Relaxed surfaces of AuGa7Gd8O24 (P-1)

Miller indices refer to the conventional cell with roughly a = 7.9 Å, b = 7.6 Å, c = 7.7 Å, alpha = 90.0°, beta = 93.2°, gamma = 90.0°. A slab's termination, or an adsorbate's site, needn't be the most stable one. Unless it was free, the lattice is the bulk crystal's, which may come from another functional.

A (110) slab (2 Au, 14 Ga, 16 Gd and 48 O atoms), relaxed in r2SCAN with the first 32 atoms held:
80
Lattice="7.6973 0 0 -0.5136 10.9534 0 0 0 25.9303" pbc="T T F"
O 5.224 5.738 11.013
Gd 5.32 8.286 11.433
Gd 1.654 8.398 11.528
Ga 3.561 0.288 11.639
Ga 7.409 0.288 11.639
O 5.446 0.861 11.639
Ga 3.304 5.765 11.639
Au 7.152 5.765 11.639
O 1.162 10.669 11.64
Gd 4.954 3.131 11.751
Gd 1.288 3.243 11.846
O 1.384 5.791 12.266
O 6.895 4.002 12.594
O 3.025 1.996 12.75
O 3.592 7.429 12.731
O 6.371 9.771 12.75
O 3.794 4.648 13.18
O -0.028 1.474 13.33
O 3.284 10.3 13.33
O 6.472 7.098 13.531
O 1.202 8.503 13.775
Gd 1.766 0.197 14.137
Gd 5.728 0.257 14.218
O 5.255 2.588 14.386
Ga 3.288 3.17 14.385
Ga 7.137 3.17 14.385
O 1.321 3.752 14.383
Ga 3.031 8.647 14.385
Ga 6.88 8.647 14.385
Gd 0.849 6.084 14.551
Gd 4.811 6.143 14.632
O 4.861 8.791 14.994
O 7.255 7.005 7.834
O 7.285 1.242 7.902
O 3.49 5.08 7.994
O 3.395 10.492 8.066
O 1.983 2.51 8.188
Gd 1.545 6.132 8.545
Ga 0.173 2.762 8.659
Gd 5.571 5.626 8.689
Ga 3.383 3.414 8.929
O 0.004 4.542 8.902
Ga 7.061 8.457 8.924
O 1.397 8.8 8.93
Gd 1.755 0.317 8.967
O 5.048 7.976 8.991
Ga 3.386 8.897 8.965
Gd 5.479 0.734 9.106
O 5.213 3.154 9.259
O 6.654 10.068 9.859
O 3.361 1.358 10.101
O 2.788 6.917 10.188
O 0.199 1.851 10.474
O 2.955 4.129 10.65
O -0.304 7.49 10.657
O 3.545 9.57 10.728
O 2.76 7.025 15.345
O -0.422 10.163 15.304
O 6.652 4.861 15.362
O 2.679 1.708 15.467
O 3.608 4.296 15.939
O 2.544 9.968 16.071
O 7.385 2.288 16.248
O -0.341 7.439 16.215
O 5.213 0.455 16.693
Ga 3.213 0.748 16.988
Gd 5.288 3.164 16.974
Gd 1.638 3.289 16.992
O 4.859 6.592 17.038
O 1.355 5.474 17.123
Ga 6.794 5.858 17.091
Ga 2.934 6.426 17.147
Gd 4.588 8.945 17.208
Au 7.158 0.572 17.34
Gd 0.812 9.085 17.32
O 1.433 0.427 17.781
O 3.451 2.303 17.975
O 2.674 8.02 18.072
O 6.557 4.456 18.157
O 6.449 9.726 18.197

A (10-1) slab (2 Au, 14 Ga, 16 Gd and 48 O atoms), relaxed in r2SCAN with the first 32 atoms held:
80
Lattice="7.5544 0 0 -0.0013 10.702 0 0 0 26.2616" pbc="T T F"
Gd 1.874 0.027 11.324
Gd 1.891 5.384 11.258
O 5.579 3.352 11.508
O 5.653 8.647 11.483
Ga 3.761 2.779 11.689
Ga 7.538 2.779 11.689
Ga 3.76 8.13 11.689
Ga 7.537 8.13 11.689
O 1.942 2.206 11.869
O 1.867 7.613 11.894
Gd 5.63 0.174 12.119
Gd 5.647 5.53 12.053
O 0.428 4.324 12.53
O 3.348 4.459 12.846
O 0.334 9.779 12.785
O 3.379 9.777 12.813
O 4.146 1.775 13.428
O 4.153 7.128 13.435
O 7.092 7.182 13.416
O 7.185 1.819 13.539
Gd 1.858 2.961 14.102
Gd 1.866 8.389 14.15
O 5.616 4.926 14.319
O 5.618 10.39 14.414
Ga 3.745 0.207 14.551
Ga 7.522 0.207 14.551
Ga 3.744 5.558 14.551
Au 7.521 5.558 14.551
O 1.87 0.725 14.688
O 1.873 6.19 14.784
Gd 5.622 2.726 14.953
Gd 5.63 8.155 15.001
O 7.409 1.787 7.831
O 3.948 1.792 8.033
O 3.933 7.139 7.971
O 7.386 7.094 7.966
Gd 1.913 2.692 8.521
Gd 1.884 7.948 8.455
O 5.609 10.157 8.516
O 5.615 4.871 8.695
Au 0.004 10.686 8.674
O 1.908 5.759 8.911
Ga 3.929 0.193 9.011
O 1.905 0.508 8.989
Ga 3.881 5.542 8.99
Ga 7.403 5.527 8.974
Gd 5.651 8.018 9.113
Gd 5.731 2.657 9.187
O 0.324 3.836 9.769
O 0.426 9.085 9.929
O 3.383 9.216 9.904
O 3.344 3.852 9.974
O 4.146 1.107 10.671
O 4.117 6.507 10.657
O 7.204 6.479 10.666
O 7.133 1.231 10.795
O 3.379 3.932 15.53
O 0.334 3.889 15.576
O 0.307 9.281 15.599
O 3.375 9.295 15.568
O 4.112 1.323 16.226
O 4.269 6.599 16.193
O 7.178 1.36 16.325
O 7.217 6.844 17.01
Gd 1.862 0.276 17.084
Ga 3.596 3.12 17.23
Gd 1.792 5.694 17.22
O 5.53 8.822 17.244
Ga 0.095 3.015 17.283
O 5.569 3.197 17.333
Ga 3.667 8.602 17.333
Ga 0.125 8.537 17.42
O 1.884 2.41 17.568
Gd 5.599 0.298 17.745
O 2.017 7.87 17.68
Gd 5.612 5.451 17.774
O 0.111 4.543 18.283
O 3.525 4.702 18.265
O 0.11 10.123 18.311
O 3.565 10.225 18.306

A (1-10) slab (2 Au, 14 Ga, 16 Gd and 48 O atoms), relaxed in r2SCAN with the first 32 atoms held:
80
Lattice="7.6973 0 0 -0.5761 10.9959 0 0 0 26.025" pbc="T T F"
O 1.866 2.635 11.076
Gd 1.833 0.074 11.451
O 5.374 8.72 11.546
Gd 4.922 10.969 11.559
Ga -0.016 2.606 11.657
Ga 3.833 2.606 11.657
Ga -0.304 8.104 11.657
Ga 3.545 8.104 11.657
Gd 2.168 5.238 11.756
O 1.716 7.487 11.769
Gd 5.833 5.137 11.863
O 5.8 2.576 12.239
O 0.226 4.35 12.582
O 3.57 0.911 12.744
O 4.105 6.388 12.787
O 0.205 9.677 12.866
O 3.327 3.731 13.197
O 6.985 7.17 13.159
O 0.517 1.464 13.296
O 3.293 9.07 13.363
O 5.415 10.738 13.82
Gd 1.362 8.135 14.226
Gd 5.324 8.219 14.17
O 5.737 4.584 14.385
Au -0.031 5.211 14.392
Ga 3.817 5.211 14.392
O 1.898 5.838 14.399
Ga -0.319 10.709 14.392
Ga 3.529 10.709 14.392
Gd 2.31 2.203 14.614
Gd 6.272 2.287 14.558
O 1.644 10.68 14.964
O 7.404 1.647 7.897
O -0.18 7.13 8.045
O 3.139 9.061 7.962
O 3.475 3.513 8.065
O 5.592 5.123 8.435
Au -0.453 10.853 8.744
Gd 5.577 2.746 8.752
O 2.079 0.458 8.923
Gd 1.57 2.724 8.85
O 5.299 10.308 8.944
Ga 3.755 5.12 9.005
Ga 7.371 5.539 9.038
Gd 1.712 7.855 9.045
Gd 5.63 8.045 9.01
Ga 3.293 10.582 8.965
O 1.675 5.32 9.297
O 3.789 6.893 9.844
O 4.316 1.345 10.021
O 7.248 3.749 9.963
O 0.045 9.202 9.973
O 6.878 6.604 10.548
O 4.11 4.228 10.675
O 2.988 9.701 10.65
O 7.426 0.933 10.876
O 4.377 1.314 15.368
O 7.122 9.011 15.39
O 0.535 3.178 15.53
O 4.403 6.66 15.451
O 3.463 4.081 15.92
O 3.964 9.419 16.052
O 7.424 0.752 16.188
O -0.31 6.133 16.306
O 1.803 7.885 16.649
Ga 3.777 7.616 16.943
Gd 1.756 5.124 17.011
Gd 5.374 5.07 17.026
Ga -0.222 7.973 17.006
O 2.291 1.655 17.107
Ga 4.191 1.839 17.209
Ga 0.435 2.327 17.167
O 5.681 2.884 17.202
Gd 1.93 10.331 17.21
Gd 5.669 10.227 17.413
O 5.617 7.916 17.579
O 3.57 6.048 17.962
O 0.069 9.501 18.073
O 4.416 0.258 18.163
O 0.602 3.767 18.231

A (011) slab (2 Au, 14 Ga, 16 Gd and 48 O atoms), relaxed in r2SCAN with the first 32 atoms held:
80
Lattice="7.9795 0 0 0.557 10.7929 0 0 0 25.7562" pbc="T T F"
O 2.034 7.962 10.962
Gd 2.17 5.528 11.271
Gd 6.207 5.406 11.391
Ga 3.758 2.566 11.53
Ga 7.748 2.566 11.53
O 5.815 3.117 11.491
Ga 4.037 7.962 11.53
Ga 8.027 7.962 11.53
O 1.702 2.015 11.569
Gd 1.867 10.518 11.67
Gd 5.903 10.397 11.789
O 6.039 7.963 12.099
O 3.775 9.623 12.448
O 7.167 0.915 12.538
O 0.338 6.32 12.577
O 3.307 4.101 12.691
O 4.157 1.476 13.077
O 0.662 9.068 13.065
O 7.969 3.524 13.232
O 3.49 6.861 13.164
O 5.809 5.242 13.672
Gd 5.809 2.807 13.95
Gd 1.998 2.712 14.055
O 1.817 0.513 14.172
Ga 3.774 5.22 14.218
Ga 7.764 5.22 14.218
Ga 4.053 10.616 14.218
Au 8.042 10.616 14.218
O 5.731 9.927 14.263
Gd 5.55 7.728 14.38
Gd 1.739 7.633 14.486
O 1.739 5.198 14.763
O 0.383 3.782 7.656
O 4.265 7.096 7.88
O 3.52 1.684 8.016
O 8.352 9.02 7.958
O 6.129 10.603 8.4
Gd 6.161 8.265 8.502
Au 7.888 5.408 8.627
Gd 2.325 8.207 8.718
O 5.877 4.759 8.808
Gd 5.458 2.474 8.923
Ga 4.097 5.54 8.867
O 1.915 5.939 8.883
Ga 3.674 0.099 9.004
Gd 1.614 2.593 8.988
Ga 8.019 10.543 8.963
O 2.318 10.616 9.298
O 7.506 1.524 9.595
O 3.502 3.83 9.817
O 7.315 6.94 9.926
O 4.503 9.089 9.857
O 4.319 1.12 10.47
O 0.385 4.097 10.629
O 4.266 6.315 10.609
O 7.761 9.642 10.623
O 7.534 6.877 15.124
O 4.04 3.586 15.207
O 6.684 1.294 15.321
O 3.444 8.98 15.252
O 7.216 4.121 15.794
O 0.489 9.462 15.827
O 4.254 6.43 15.924
O 3.793 0.938 16.416
O 1.337 2.537 16.455
Ga 7.449 2.294 16.774
O 1.735 7.234 16.839
Gd 2.188 10.789 16.804
Ga 3.963 2.686 16.927
Ga 7.792 7.486 16.921
Ga 3.541 7.991 16.884
Gd 6.314 10.512 16.864
Gd 1.477 4.861 17.014
O 6.148 8.322 16.972
Gd 5.676 5.057 17.189
O 5.771 2.813 17.518
O 7.622 0.662 17.725
O 3.433 4.186 17.836
O 7.587 5.909 17.92
O 3.436 9.387 17.98
